Relaxed surfaces of Sc2InS (P63/mmc)

Miller indices refer to the conventional cell with roughly a = 3.6 Å, c = 15.1 Å. A slab's termination, or an adsorbate's site, needn't be the most stable one. Unless it was free, the lattice is the bulk crystal's, which may come from another functional.

A (0001) slab with S beyond the crystal's formula (In2S3Sc4), relaxed in r2SCAN:
9
Lattice="3.5789 0 0 -1.7894 3.0994 0 0 0 30.0046" pbc="T T F"
S 0 0 7.446
Sc 1.789 1.033 8.701
In 0 2.066 11.177
Sc 1.789 1.033 13.502
S 0 0 15.002
Sc 0 2.066 16.503
In 1.789 1.033 18.827
Sc 0 2.066 21.304
S 0 0 22.558

A (0001) slab with S2Sc2 beyond the crystal's formula (In4S6Sc10), relaxed in r2SCAN:
20
Lattice="3.5789 0 0 0 6.1988 0 0 0 32.9571" pbc="T T F"
Sc 1.789 1.096 7.656
S 1.789 3.14 8.899
S 0 6.166 8.916
Sc 0 2.098 10.398
Sc 1.789 5.178 10.38
In 1.789 1.024 12.703
In 0 4.148 12.697
Sc 0 2.067 14.999
Sc 1.789 5.164 15.003
S 0 0 16.479
S 1.789 3.099 16.479
Sc 1.789 1.034 17.954
Sc 0 4.132 17.958
In 0 2.051 20.26
In 1.789 5.175 20.255
Sc 1.789 1.021 22.577
Sc 0 4.101 22.559
S 0 0.033 24.041
S 1.789 3.059 24.058
Sc 1.789 5.103 25.301
